Relaxed structures from a DFT study of one Pb atom on free-standing pristine monolayer 1T-SnS2

They can include metastable forms and reference structures, such as a clean host or a free molecule. Learned potentials proposed many of the starting structures, and made any amorphous part.

A slab (PbS32Sn16), relaxed in r2SCAN+rVV10:
49
Lattice="14.6204 0 0 -7.3102 12.6617 0 0 0 17" pbc="T T F"
S 4.608 2.663 6.117
S 8.18 2.663 6.117
S 6.395 5.757 6.118
S 0.879 2.657 6.172
S 11.91 2.657 6.171
S -0.916 5.771 6.195
S 2.732 5.808 6.168
S 10.056 5.808 6.168
S -2.773 8.986 6.195
S 0.941 8.986 6.195
S 4.535 8.989 6.172
S 8.253 8.988 6.172
S -4.572 12.097 6.171
S -0.916 12.127 6.168
S 2.74 12.097 6.171
S 6.394 12.135 6.212
Sn -0.916 1.63 7.595
Sn 2.819 1.629 7.581
Sn 6.395 1.579 7.615
Sn 9.97 1.629 7.58
Sn 4.563 4.752 7.615
Sn 8.226 4.751 7.615
Sn 6.394 7.823 7.581
Sn -6.359 11.057 7.594
Sn 4.527 11.057 7.595
Sn -2.749 4.763 7.656
Sn 0.917 4.763 7.657
Sn -4.562 7.902 7.657
Sn -0.916 7.914 7.665
Sn 2.73 7.902 7.657
Sn -2.729 11.078 7.656
Sn 0.897 11.078 7.656
S 0.864 0.501 9.149
S 4.613 0.526 9.102
S 8.176 0.526 9.102
S 11.924 0.502 9.149
S -0.916 3.678 9.118
S 2.76 3.736 9.102
S 6.394 3.694 9.068
S 10.029 3.735 9.102
S -2.772 6.843 9.136
S 0.94 6.843 9.136
S 4.542 6.821 9.102
S 8.247 6.821 9.102
S -4.585 10.033 9.118
S 2.753 10.033 9.118
S -0.916 10.058 9.136
S 6.394 10.079 9.149
Pb 6.395 12.135 10.883

A slab (PbS32Sn16), relaxed in r2SCAN+rVV10:
49
Lattice="14.6204 0 0 -7.3102 12.6617 0 0 0 17" pbc="T T F"
S 0.933 2.652 6.099
S 11.86 2.688 6.148
S 6.427 12.096 6.146
S 8.174 2.643 6.179
S 4.618 2.661 6.181
S 2.783 5.837 6.181
S 6.383 5.797 6.188
S 10.045 5.831 6.207
S 4.546 8.926 6.177
S 0.918 8.977 6.24
S 8.243 8.952 6.205
S -4.626 12.113 6.249
S -0.907 12.137 6.24
S 2.722 12.125 6.227
S -0.962 5.767 6.251
S -2.763 8.958 6.261
Sn -0.892 1.597 7.393
Sn 2.803 1.635 7.635
Sn 9.977 1.622 7.617
Sn 0.988 4.779 7.637
Sn 4.563 10.998 7.616
Sn 6.391 1.581 7.687
Sn 4.594 4.765 7.663
Sn 8.207 4.762 7.676
Sn 11.818 4.781 7.661
Sn -4.568 7.916 7.713
Sn -0.912 7.912 7.732
Sn 2.736 7.913 7.686
Sn 6.399 7.895 7.673
Sn 8.22 11.013 7.658
Sn -2.744 11.084 7.731
Sn 0.9 11.073 7.708
S 0.834 0.585 9.115
S 11.935 0.562 9.073
S -0.905 3.598 9.117
S 2.803 3.731 9.141
S 6.389 3.691 9.142
S 10.086 3.711 9.148
S 4.561 6.857 9.141
S 2.741 10.015 9.15
S 6.428 10.048 9.146
S 8.214 0.534 9.15
S 4.589 0.569 9.171
S -2.765 6.825 9.184
S 0.958 6.858 9.171
S 8.239 6.869 9.161
S -4.612 10.024 9.183
S -0.891 10.039 9.2
Pb 13.568 1.506 10.901

A slab (PbS32Sn16), relaxed in r2SCAN+rVV10:
49
Lattice="14.6204 0 0 -7.3102 12.6617 0 0 0 17" pbc="T T F"
S 8.224 2.684 6.118
S 11.797 2.686 6.113
S 10.012 5.782 6.12
S 0.906 2.676 6.168
S 4.498 2.677 6.171
S -0.947 5.832 6.168
S 2.704 5.793 6.193
S 6.351 5.83 6.168
S -2.747 9.014 6.181
S 0.845 9.008 6.2
S 4.559 9.006 6.196
S 8.153 9.012 6.176
S -0.955 12.117 6.179
S 2.7 12.147 6.169
S 6.359 12.121 6.171
S -4.606 12.154 6.217
Sn 10.012 1.6 7.613
Sn 2.701 1.651 7.593
Sn 6.436 1.651 7.585
Sn 13.587 1.652 7.573
Sn 8.181 4.774 7.615
Sn 11.844 4.774 7.613
Sn 10.012 7.846 7.592
Sn -2.74 11.078 7.607
Sn 8.144 11.079 7.599
Sn 0.869 4.784 7.653
Sn 4.536 4.784 7.655
Sn -0.944 7.924 7.663
Sn 2.703 7.935 7.667
Sn 6.349 7.924 7.659
Sn 0.89 11.099 7.662
Sn 4.515 11.099 7.656
S 0.916 0.527 9.145
S 8.233 0.548 9.105
S 11.798 0.55 9.098
S 2.701 3.698 9.116
S 10.013 3.715 9.067
S -0.973 3.751 9.097
S 6.377 3.757 9.103
S -2.751 6.837 9.109
S 8.155 6.839 9.108
S 0.849 6.861 9.137
S 4.558 6.863 9.137
S -0.963 10.053 9.127
S 2.705 10.079 9.139
S 6.37 10.056 9.12
S 4.481 0.525 9.153
S -4.61 10.106 9.159
Pb -4.618 12.168 10.887

A slab (PbS32Sn16), relaxed in r2SCAN+rVV10:
49
Lattice="14.6204 0 0 -7.3102 12.6617 0 0 0 17" pbc="T T F"
S 4.6 2.676 5.99
S 8.166 2.677 5.951
S -0.895 5.798 6.038
S 6.385 5.779 6.01
S 10.034 5.817 6.04
S 0.927 8.954 6.033
S -0.935 12.146 6.029
S 0.909 2.576 6.136
S 11.909 2.618 6.077
S 2.739 5.803 6.067
S -2.785 8.993 6.075
S 4.621 8.993 6.13
S 2.768 12.125 6.064
S 8.184 9.073 6.324
S -4.688 12.118 6.322
S 6.384 12.146 6.266
Sn 2.866 1.583 7.417
Sn 9.954 1.641 7.356
Sn 6.393 1.583 7.478
Sn 0.903 4.74 7.528
Sn 11.868 4.743 7.476
Sn 4.572 4.752 7.505
Sn 8.222 4.76 7.487
Sn 6.459 7.83 7.457
Sn -0.935 7.927 7.491
Sn 2.742 7.926 7.525
Sn 9.988 7.933 7.529
Sn -2.79 11.129 7.519
Sn 0.911 11.092 7.465
Sn 13.733 1.504 7.606
Sn 4.641 11.094 7.578
S 8.226 0.572 8.918
S 6.399 3.69 8.942
S 10.013 3.669 8.925
S -2.74 6.812 8.941
S -0.872 10.051 8.934
S 4.605 0.582 9.017
S 11.707 0.622 9.037
S 2.747 3.641 8.955
S -0.933 3.681 8.977
S 8.202 6.805 9.036
S 0.912 6.861 8.977
S 4.605 6.874 8.965
S 2.741 10.052 8.966
S -4.172 9.802 9.268
S 6.147 10.117 9.53
S 0.667 0.667 9.586
Sn -6.116 10.889 10.345
Pb 5.854 12.4 11.049

A slab (PbS32Sn16), relaxed in r2SCAN+rVV10:
49
Lattice="14.6204 0 0 -7.3102 12.6617 0 0 0 17" pbc="T T F"
S 8.184 2.647 6.1
S 4.561 2.674 6.213
S 6.409 5.841 6.199
S -0.907 5.852 6.183
S 2.735 5.853 6.191
S 10.018 5.875 6.247
S -2.776 9.036 6.248
S 0.915 9.008 6.191
S 4.608 9.034 6.235
S -0.92 12.174 6.211
S 2.75 12.186 6.213
S 0.92 2.643 6.255
S 11.884 2.643 6.251
S 8.214 9.035 6.422
S -4.595 12.165 6.394
S 6.416 12.165 6.422
Sn 8.219 4.697 7.549
Sn 9.981 1.659 7.573
Sn -2.742 4.793 7.646
Sn 4.557 4.775 7.642
Sn 6.437 7.946 7.629
Sn 2.742 7.958 7.649
Sn 0.897 11.122 7.646
Sn 4.598 11.16 7.646
Sn -0.856 1.572 7.73
Sn 2.76 1.55 7.702
Sn 6.363 1.607 7.661
Sn 0.906 4.776 7.663
Sn -4.588 8.035 7.726
Sn -0.932 7.959 7.658
Sn -2.795 11.181 7.688
S 8.246 0.599 9.099
S 2.763 3.742 9.117
S 10 3.716 9.089
S -0.962 3.762 9.116
S 6.437 3.751 9.093
S -2.748 6.857 9.112
S 0.919 6.907 9.116
S 4.604 6.903 9.091
S -0.913 10.083 9.113
S 2.757 10.093 9.097
S 4.625 0.603 9.218
S 11.85 0.571 9.267
S 8.201 6.911 9.287
S 0.879 0.933 9.469
S -4.316 9.861 9.475
S 6.158 9.924 9.61
Sn 8.307 9.044 10.765
Pb 6.46 12.261 10.9

A slab (PbS32Sn16), relaxed in r2SCAN+rVV10:
49
Lattice="14.6204 0 0 -7.3102 12.6617 0 0 0 17" pbc="T T F"
S 8.216 2.628 5.984
S 2.688 12.207 6.034
S 0.912 2.67 6.096
S 4.567 2.684 6.073
S 11.874 2.68 6.063
S -0.911 5.904 6.065
S 2.737 5.903 6.07
S 6.408 5.923 6.135
S 10.034 5.916 6.121
S 0.912 9.04 6.117
S -0.89 12.201 6.055
S -2.813 9.065 6.202
S 4.645 9.059 6.207
S 8.219 9.043 6.4
S -4.651 12.112 6.376
S 6.475 12.105 6.371
Sn 8.221 4.688 7.388
Sn 6.381 1.644 7.528
Sn 10.053 1.647 7.519
Sn -2.753 4.81 7.496
Sn 0.911 4.797 7.518
Sn 4.577 4.813 7.508
Sn -2.703 11.25 7.498
Sn 4.504 11.262 7.459
Sn 2.747 1.596 7.562
Sn 13.693 1.593 7.554
Sn -0.929 7.976 7.575
Sn 2.754 7.977 7.577
Sn 0.906 11.145 7.56
Sn -4.616 8.031 7.685
Sn 6.448 8.038 7.71
S 8.221 0.601 8.984
S 6.436 3.737 8.96
S 10.008 3.736 8.952
S -0.966 3.798 8.962
S 2.785 3.801 8.969
S -2.757 6.891 9.022
S 0.911 6.923 9.018
S 4.578 6.899 9.034
S -0.954 10.117 9.016
S 2.787 10.125 9.005
S 4.616 0.607 9.078
S 11.818 0.603 9.059
S 8.224 6.703 9.132
S 0.905 1.132 9.286
S -4.505 9.737 9.691
S 6.388 9.724 9.748
Pb -6.36 11.546 10.548
Sn 8.256 8.39 11.016

A slab (PbS32Sn16), relaxed in r2SCAN+rVV10:
49
Lattice="14.6204 0 0 -7.3102 12.6617 0 0 0 17" pbc="T T F"
S 8.221 8.678 6.228
S -0.866 12.199 6.247
S -4.329 12.333 6.166
S 6.152 12.332 6.171
S 8.223 2.641 6.26
S 0.911 2.717 6.269
S 4.575 2.703 6.314
S 11.868 2.702 6.316
S 6.411 5.812 6.347
S 10.033 5.812 6.346
S -0.914 5.871 6.291
S 2.735 5.871 6.291
S -2.765 9.023 6.3
S 0.911 8.999 6.282
S 4.587 9.024 6.303
S 2.692 12.198 6.25
Pb -6.398 11.162 7.547
Sn 8.222 4.668 7.719
Sn 0.911 4.798 7.748
Sn -4.556 7.931 7.746
Sn 6.378 7.931 7.747
Sn 0.912 11.125 7.735
Sn -2.683 11.197 7.658
Sn 4.508 11.197 7.665
Sn -0.902 1.645 7.76
Sn 2.725 1.646 7.757
Sn 6.387 1.621 7.763
Sn 10.058 1.621 7.765
Sn -2.73 4.78 7.785
Sn 4.553 4.78 7.783
Sn -0.912 7.956 7.752
Sn 2.734 7.956 7.753
S 4.576 0.557 9.22
S 8.222 0.579 9.214
S 11.868 0.557 9.225
S 6.433 3.719 9.245
S 10.01 3.719 9.247
S -0.918 3.753 9.23
S 2.741 3.753 9.228
S -2.749 6.893 9.222
S 0.911 6.914 9.225
S 4.572 6.892 9.222
S -0.935 10.086 9.184
S 2.756 10.086 9.186
S 0.912 0.776 9.261
S 8.222 6.942 9.348
S -4.431 9.912 9.356
S 6.254 9.911 9.36
Sn 8.225 9.116 10.834

A slab (PbS32Sn16), relaxed in r2SCAN+rVV10:
49
Lattice="14.6204 0 0 -7.3102 12.6617 0 0 0 17" pbc="T T F"
S 8.222 8.541 6.227
S -4.199 12.352 6.229
S 6.024 12.351 6.228
S 0.912 2.628 6.479
S 8.221 2.639 6.481
S 4.614 2.685 6.472
S 11.831 2.688 6.472
S 6.378 5.737 6.469
S 10.068 5.739 6.472
S -0.903 5.811 6.49
S 2.725 5.81 6.488
S -2.754 8.976 6.476
S 0.91 8.956 6.487
S 4.578 8.978 6.473
S -0.85 12.153 6.471
S 2.674 12.152 6.469
Pb -6.398 11.081 7.225
Sn 2.804 1.595 7.862
Sn 13.639 1.595 7.861
Sn -0.913 7.913 7.948
Sn 2.736 7.914 7.944
Sn 6.418 7.851 7.855
Sn 10.025 7.854 7.859
Sn -2.701 11.131 7.858
Sn 4.525 11.132 7.858
Sn 6.415 1.596 7.958
Sn 10.029 1.596 7.953
Sn 4.569 4.748 7.961
Sn 8.223 4.725 7.956
Sn 11.875 4.749 7.966
Sn 0.911 4.754 7.953
Sn 0.912 11.083 7.963
S 4.562 0.525 9.387
S 8.224 0.548 9.437
S 11.881 0.526 9.386
S 0.911 0.62 9.369
S -0.914 3.666 9.393
S 2.739 3.668 9.391
S 6.411 3.686 9.437
S 10.033 3.683 9.437
S -2.767 6.876 9.39
S 0.913 6.862 9.427
S 4.589 6.876 9.385
S 8.221 6.866 9.385
S -4.49 9.978 9.368
S -0.941 10.036 9.389
S 2.765 10.036 9.387
S 6.313 9.977 9.365
Sn 8.22 11.077 10.773

A slab (PbS32Sn16), relaxed in r2SCAN+rVV10:
49
Lattice="14.6204 0 0 -7.3102 12.6617 0 0 0 17" pbc="T T F"
Pb 8.221 11.08 5.752
S 8.222 8.709 6.971
S -4.345 12.266 6.97
S 6.17 12.265 6.975
S 0.911 2.627 7.085
S 8.221 2.639 7.095
S 4.582 2.655 7.102
S 11.864 2.656 7.104
S -0.911 5.806 7.077
S 2.734 5.807 7.076
S 6.388 5.782 7.101
S 10.057 5.782 7.102
S -2.754 8.976 7.081
S 0.911 8.964 7.076
S 4.577 8.978 7.083
S -0.893 12.14 7.101
S 2.718 12.137 7.103
Sn 2.741 1.58 8.539
Sn 13.703 1.581 8.543
Sn 0.912 4.759 8.546
Sn -0.909 7.91 8.542
Sn 2.732 7.912 8.541
Sn 6.398 7.913 8.537
Sn 10.045 7.915 8.538
Sn -2.746 11.084 8.536
Sn 4.571 11.085 8.542
Sn 6.403 1.588 8.566
Sn 10.041 1.588 8.562
Sn 4.566 4.748 8.553
Sn 8.223 4.74 8.566
Sn 11.876 4.749 8.557
Sn 0.911 11.08 8.557
S 4.553 0.52 10.007
S 8.223 0.534 10.034
S 11.889 0.522 10.01
S -0.917 3.703 10.001
S 2.741 3.701 9.999
S 6.398 3.692 10.033
S 10.045 3.69 10.035
S -2.738 6.856 9.999
S 0.912 6.861 10.014
S 4.561 6.854 9.997
S 8.222 6.875 10.007
S -0.91 10.021 9.998
S 2.732 10.021 9.999
S 0.913 0.723 10.086
S -4.402 9.928 10.082
S 6.226 9.926 10.085
Sn 8.222 11.079 11.248

A slab (PbS32Sn16), relaxed in r2SCAN+rVV10:
49
Lattice="14.6204 0 0 -7.3102 12.6617 0 0 0 17" pbc="T T F"
S 4.567 8.722 6.19
S 2.525 12.26 6.19
S 6.609 12.26 6.191
S 0.934 2.645 6.322
S 4.567 2.639 6.314
S 8.199 2.646 6.321
S -0.942 5.819 6.348
S 2.745 5.781 6.321
S 6.389 5.781 6.322
S 10.075 5.819 6.348
S -2.743 8.939 6.347
S -4.554 12.152 6.321
S -0.933 12.152 6.32
S 11.877 2.622 6.365
S 0.926 8.977 6.363
S 8.207 8.978 6.364
Sn 4.567 11.08 7.317
Sn -0.862 1.6 7.763
Sn 2.759 1.595 7.794
Sn 6.375 1.595 7.793
Sn 9.996 1.6 7.762
Sn 0.912 4.749 7.805
Sn 4.567 4.726 7.794
Sn 8.222 4.749 7.804
Sn -2.743 4.756 7.822
Sn -4.565 7.911 7.821
Sn -0.922 7.911 7.821
Sn 2.752 7.86 7.761
Sn 6.382 7.86 7.762
Sn -6.358 11.118 7.762
Sn -2.743 11.08 7.802
Sn 0.871 11.118 7.76
S 0.912 0.528 9.256
S 8.222 0.528 9.255
S 4.567 0.557 9.272
S 11.877 0.657 9.291
S -0.917 3.676 9.265
S 2.765 3.679 9.273
S 6.369 3.679 9.273
S 10.05 3.675 9.265
S -2.743 6.86 9.299
S 0.927 6.87 9.264
S 4.567 6.859 9.256
S 8.207 6.869 9.265
S -4.587 10.033 9.264
S -0.899 10.033 9.263
S 2.628 9.961 9.289
S 6.505 9.961 9.291
Pb 4.566 11.079 10.81

A slab (PbS32Sn16), relaxed in r2SCAN+rVV10:
49
Lattice="14.6204 0 0 -7.3102 12.6617 0 0 0 17" pbc="T T F"
Sn 4.567 11.081 5.752
S 4.567 8.775 6.914
S 2.57 12.233 6.917
S 6.564 12.233 6.916
S 0.919 2.643 7.004
S 4.567 2.638 6.991
S 8.214 2.643 7.004
S 11.877 2.624 6.993
S -0.92 5.807 6.967
S 2.739 5.796 7.003
S 6.394 5.795 7.003
S 10.054 5.807 6.967
S -2.743 8.965 6.967
S 0.925 8.978 6.992
S 8.209 8.977 6.991
S -4.564 12.14 7.004
S -0.923 12.139 7.004
Sn 0.911 4.749 8.445
Sn 8.223 4.749 8.445
Sn -2.744 4.759 8.436
Sn -4.563 7.91 8.436
Sn -0.924 7.91 8.436
Sn -2.744 11.079 8.446
Sn 2.747 1.588 8.462
Sn 6.387 1.588 8.463
Sn 10.054 1.584 8.462
Sn 13.7 1.583 8.462
Sn 4.566 4.741 8.461
Sn 2.738 7.919 8.46
Sn 6.396 7.918 8.46
Sn 0.913 11.076 8.462
Sn 8.219 11.076 8.461
S 0.9 0.522 9.919
S 4.566 0.533 9.928
S 8.233 0.522 9.92
S -0.909 3.715 9.899
S 2.743 3.693 9.927
S 6.391 3.693 9.927
S 10.042 3.715 9.899
S 0.898 6.843 9.898
S 8.236 6.843 9.898
S -2.744 6.86 9.906
S 4.567 6.873 9.918
S -4.549 10.021 9.899
S -0.938 10.02 9.9
S 11.877 0.789 10.03
S 2.514 9.895 10.029
S 6.62 9.894 10.028
Pb 4.567 11.079 11.248

A slab (PbS32Sn16), relaxed in r2SCAN+rVV10:
49
Lattice="14.6204 0 0 -7.3102 12.6617 0 0 0 17" pbc="T T F"
Sn 4.568 11.081 6.226
S 0.89 2.624 7.614
S 4.567 2.638 7.577
S 8.243 2.623 7.613
S 11.878 2.633 7.615
S -0.932 5.814 7.564
S 2.741 5.831 7.612
S 6.392 5.831 7.612
S 10.066 5.814 7.564
S -2.743 8.95 7.564
S 4.567 8.88 7.636
S 0.917 8.973 7.614
S 8.216 8.973 7.615
S -4.596 12.125 7.613
S -0.89 12.126 7.613
S 2.661 12.181 7.636
S 6.474 12.181 7.636
Sn -2.744 4.772 9.046
Sn 0.909 4.751 9.04
Sn 8.225 4.751 9.038
Sn -4.551 7.903 9.046
Sn -0.936 7.903 9.046
Sn -2.743 11.077 9.036
Sn -0.939 1.646 9.143
Sn 2.742 1.586 9.056
Sn 6.391 1.587 9.058
Sn 10.073 1.645 9.141
Sn 4.566 4.745 9.052
Sn 2.674 7.905 9.14
Sn 6.46 7.903 9.142
Sn -6.357 11.028 9.143
Sn 0.87 11.029 9.142
Pb 4.568 11.08 9.779
S 0.901 0.521 10.526
S 4.567 0.542 10.515
S 8.234 0.522 10.526
S 2.752 3.688 10.515
S 6.381 3.689 10.515
S -0.899 3.759 10.532
S 10.032 3.758 10.53
S 0.865 6.813 10.53
S 8.269 6.812 10.531
S -2.744 6.86 10.52
S 4.567 6.872 10.524
S -4.505 10.008 10.53
S -0.982 10.007 10.53
S 11.877 0.959 10.774
S 2.366 9.81 10.774
S 6.767 9.809 10.774

A slab (PbS32Sn16), relaxed in r2SCAN+rVV10:
49
Lattice="14.6204 0 0 -7.3102 12.6617 0 0 0 17" pbc="T T F"
Sn 2.872 10.102 6.168
S 4.542 8.793 7.645
S 0.986 9.013 7.649
S 2.573 12.204 7.645
S -0.914 5.849 7.747
S -2.703 8.948 7.745
S 6.602 12.256 7.737
S 0.96 2.669 7.767
S 4.614 2.667 7.772
S 8.284 2.653 7.812
S 11.895 2.66 7.774
S 2.767 5.826 7.776
S 10.093 5.828 7.778
S 6.437 5.85 7.812
S 8.249 8.975 7.771
S -0.882 12.149 7.775
S -4.521 12.163 7.765
Sn -0.857 1.602 9.239
Sn 2.781 1.608 9.248
Sn 6.428 1.609 9.246
Sn -2.708 4.761 9.23
Sn 0.944 4.753 9.212
Sn 4.606 4.766 9.247
Sn -4.543 7.939 9.227
Sn -6.353 11.122 9.236
Sn -2.724 11.106 9.209
Sn 10.121 1.695 9.339
Sn 8.261 4.772 9.258
Sn -0.985 7.875 9.273
Sn 2.762 7.909 9.251
Sn 6.527 7.921 9.338
Sn 0.919 11.103 9.251
Pb 4.637 11.12 9.46
S 0.909 6.877 10.649
S -0.903 10.014 10.648
S 8.279 0.538 10.699
S 0.979 0.567 10.725
S 4.623 0.563 10.704
S -0.867 3.734 10.68
S 2.797 3.725 10.705
S 6.421 3.71 10.715
S 10.081 3.771 10.748
S 8.304 6.849 10.746
S -2.741 6.862 10.732
S 4.604 6.905 10.698
S -4.512 10.048 10.676
S 11.927 0.839 10.832
S 2.482 9.877 10.774
S 6.688 9.913 10.83

A slab (PbS32Sn16), relaxed in r2SCAN+rVV10:
49
Lattice="14.6204 0 0 -7.3102 12.6617 0 0 0 17" pbc="T T F"
Sn 2.245 9.728 5.987
Pb 4.971 11.314 6.45
S 4.336 8.792 7.287
S 2.465 12.013 7.278
S 6.923 12.443 7.7
S 11.917 2.727 7.925
S 0.779 8.891 7.869
S 8.318 8.962 7.921
S 0.98 2.736 8.029
S 4.622 2.671 7.976
S 8.327 2.65 7.983
S 2.763 5.834 7.969
S 10.113 5.84 8.011
S -0.9 5.863 8.042
S 6.456 5.888 7.981
S -2.685 8.955 8.041
S -4.453 12.147 8.027
S -0.878 12.141 7.969
Sn 2.818 8.016 9.306
Sn 1.04 11.098 9.303
Sn -0.912 1.598 9.433
Sn 6.455 1.603 9.418
Sn 4.613 4.793 9.418
Sn 8.279 4.783 9.434
Sn -6.384 11.077 9.43
Sn 2.781 1.608 9.476
Sn 10.176 1.718 9.513
Sn -2.686 4.774 9.473
Sn 0.96 4.789 9.496
Sn -4.522 7.953 9.472
Sn 6.569 7.96 9.506
Sn -2.685 11.103 9.495
Sn -0.97 7.884 9.611
S 11.893 0.441 10.611
S 2.8 10.06 10.605
S 6.327 10.084 10.608
S 8.339 0.514 10.791
S 4.612 6.968 10.791
S 0.938 0.543 10.895
S 4.65 0.583 10.927
S -0.881 3.715 10.927
S 2.827 3.74 10.927
S 6.456 3.73 10.876
S 10.09 3.761 10.95
S 1.003 6.929 10.873
S 8.297 6.864 10.946
S -4.536 10.046 10.925
S -0.811 10.071 10.871
S -2.755 6.854 11.013

A slab (PbS32Sn16), relaxed in r2SCAN+rVV10:
49
Lattice="14.6204 0 0 -7.3102 12.6617 0 0 0 17" pbc="T T F"
Pb 6.466 10.143 6.102
Sn 2.759 10.138 6.233
S 4.59 8.714 7.392
S 2.473 12.274 7.528
S 6.759 12.309 7.531
S 0.966 8.979 7.712
S 8.271 8.967 7.733
S 11.912 2.725 7.784
S 0.94 2.684 7.884
S 4.605 2.669 7.882
S 8.272 2.671 7.886
S -0.888 5.868 7.906
S 2.758 5.857 7.909
S 6.444 5.855 7.902
S 10.099 5.86 7.9
S -2.699 8.938 7.907
S -4.489 12.131 7.882
S -0.913 12.13 7.885
Sn 2.765 1.593 9.336
Sn 6.442 1.592 9.339
Sn 10.163 1.59 9.315
Sn 13.666 1.584 9.299
Sn -2.706 4.734 9.339
Sn 1.025 11.126 9.276
Sn 8.183 11.126 9.269
Sn 0.939 4.754 9.359
Sn 4.603 4.774 9.351
Sn 8.267 4.757 9.352
Sn -4.47 7.893 9.425
Sn -0.957 7.886 9.446
Sn 2.749 7.97 9.367
Sn 6.451 7.979 9.357
Sn -2.706 11.103 9.35
S 11.916 0.523 10.61
S 2.795 10.05 10.582
S 6.407 10.06 10.573
S 0.912 0.538 10.745
S -4.571 10.034 10.747
S -0.84 10.034 10.75
S 8.295 0.535 10.753
S 4.604 0.559 10.814
S -0.882 3.707 10.788
S 2.784 3.715 10.81
S 6.426 3.716 10.806
S 10.086 3.712 10.79
S 0.938 6.892 10.798
S 4.603 6.927 10.765
S 8.263 6.894 10.788
S -2.715 6.832 10.898

A slab (PbS32Sn16), relaxed in r2SCAN+rVV10:
49
Lattice="14.6204 0 0 -7.3102 12.6617 0 0 0 17" pbc="T T F"
Pb 6.395 10.027 6.117
S 0.936 2.677 7.897
S 4.537 2.655 7.86
S 8.252 2.656 7.861
S 11.853 2.676 7.898
S -0.916 5.804 7.931
S 2.718 5.763 7.895
S 6.395 5.822 7.88
S 10.07 5.764 7.897
S -2.698 8.972 7.897
S 0.866 8.972 7.896
S 4.615 8.998 7.852
S 8.175 8.997 7.853
S -4.587 12.126 7.881
S -0.916 12.102 7.86
S 2.755 12.127 7.882
S 6.395 12.081 7.854
Sn 2.748 1.596 9.342
Sn 6.395 1.584 9.33
Sn 10.041 1.596 9.342
Sn 4.561 4.736 9.338
Sn 8.228 4.736 9.341
Sn -2.729 11.082 9.341
Sn 0.897 11.082 9.34
Sn -0.915 1.675 9.422
Sn 0.916 4.747 9.384
Sn 11.873 4.747 9.383
Sn -4.492 7.869 9.422
Sn -0.916 7.92 9.383
Sn 2.66 7.869 9.418
Sn 6.394 7.868 9.406
Sn -6.359 11.103 9.407
Sn 4.527 11.103 9.408
S 0.945 0.51 10.83
S 4.539 0.512 10.801
S 8.25 0.512 10.802
S 11.845 0.51 10.83
S 2.747 3.691 10.829
S 6.394 3.727 10.8
S 10.043 3.69 10.831
S 4.599 6.84 10.827
S 8.189 6.84 10.829
S -0.916 10.033 10.83
S 6.394 10.024 10.79
S -4.571 10.063 10.829
S 2.739 10.062 10.828
S -0.916 3.743 10.883
S -2.701 6.835 10.882
S 0.87 6.836 10.881

A slab (PbS32Sn16), relaxed in r2SCAN+rVV10:
49
Lattice="14.6204 0 0 -7.3102 12.6617 0 0 0 17" pbc="T T F"
Pb -6.215 11.07 6.104
Sn 4.431 10.985 6.605
S 2.442 12.239 7.58
S 4.512 8.662 7.683
S 6.541 12.064 7.741
S 11.886 2.669 7.798
S 10.022 5.822 7.834
S 0.837 8.924 7.823
S 4.488 2.619 7.932
S 8.183 2.641 7.853
S -0.943 5.794 7.876
S 2.678 5.772 7.942
S 6.353 5.825 7.921
S -2.783 8.963 7.884
S 8.224 9.015 7.882
S -0.987 12.094 7.913
S 0.855 2.591 7.974
S -4.653 12.102 8.018
Sn 10.092 1.526 9.263
Sn 6.389 1.562 9.332
Sn 8.192 4.731 9.313
Sn 11.832 4.743 9.299
Sn -0.922 7.896 9.349
Sn 0.975 11.021 9.325
Sn 13.602 1.651 9.434
Sn 0.866 4.773 9.401
Sn 4.529 4.755 9.382
Sn 10.07 7.872 9.353
Sn 2.677 7.983 9.371
Sn 6.26 7.952 9.419
Sn -2.706 11.014 9.42
Sn 2.686 1.644 9.474
Sn 8.093 11.007 9.657
S 11.865 0.447 10.58
S 8.235 0.508 10.739
S 10.025 3.675 10.736
S 8.202 6.864 10.739
S 2.677 10 10.727
S 4.513 0.5 10.812
S -0.971 3.741 10.841
S 6.364 3.668 10.804
S -2.764 6.835 10.801
S 4.493 6.847 10.841
S 0.861 6.852 10.833
S -0.918 9.988 10.824
S 0.84 0.54 10.886
S 2.698 3.712 10.896
S 6.345 9.914 10.879
S -4.553 9.975 10.857

A slab (PbS32Sn16), relaxed in r2SCAN+rVV10:
49
Lattice="14.6204 0 0 -7.3102 12.6617 0 0 0 17" pbc="T T F"
Pb 6.5 7.761 6.103
Sn 4.583 11.247 6.602
S 2.504 12.342 7.583
S 4.705 8.881 7.737
S 6.636 12.338 7.683
S 11.881 2.73 7.821
S 0.893 8.949 7.801
S -2.768 8.989 7.835
S 0.91 2.713 7.942
S 4.545 2.722 7.931
S 8.223 2.724 7.911
S -0.918 5.837 7.877
S 10.039 5.845 7.883
S 8.187 8.948 7.881
S -4.608 12.165 7.92
S -0.935 12.172 7.854
S 2.754 5.882 7.977
S 6.383 5.895 8.017
Sn 6.412 1.603 9.331
Sn 10.134 1.562 9.323
Sn -2.728 4.767 9.348
Sn -0.931 7.96 9.301
Sn -2.741 11.119 9.313
Sn 0.985 11.076 9.266
Sn 2.717 1.617 9.382
Sn 13.616 1.606 9.369
Sn 0.869 4.78 9.403
Sn 8.299 4.754 9.418
Sn -4.522 7.922 9.351
Sn 2.63 7.973 9.438
Sn 8.125 11.181 9.419
Sn 4.489 4.768 9.476
Sn 6.396 8.065 9.655
S 2.803 10.077 10.586
S 8.248 0.533 10.739
S 11.87 0.597 10.724
S -4.583 10.043 10.738
S -0.911 10.06 10.737
S 0.887 0.602 10.84
S 4.576 0.572 10.804
S -0.935 3.744 10.833
S 10.082 3.718 10.822
S 6.395 3.758 10.812
S -2.732 6.892 10.801
S 0.844 6.886 10.844
S 2.704 3.723 10.897
S 4.524 6.919 10.886
S 8.276 6.872 10.855
S 6.466 10.125 10.877
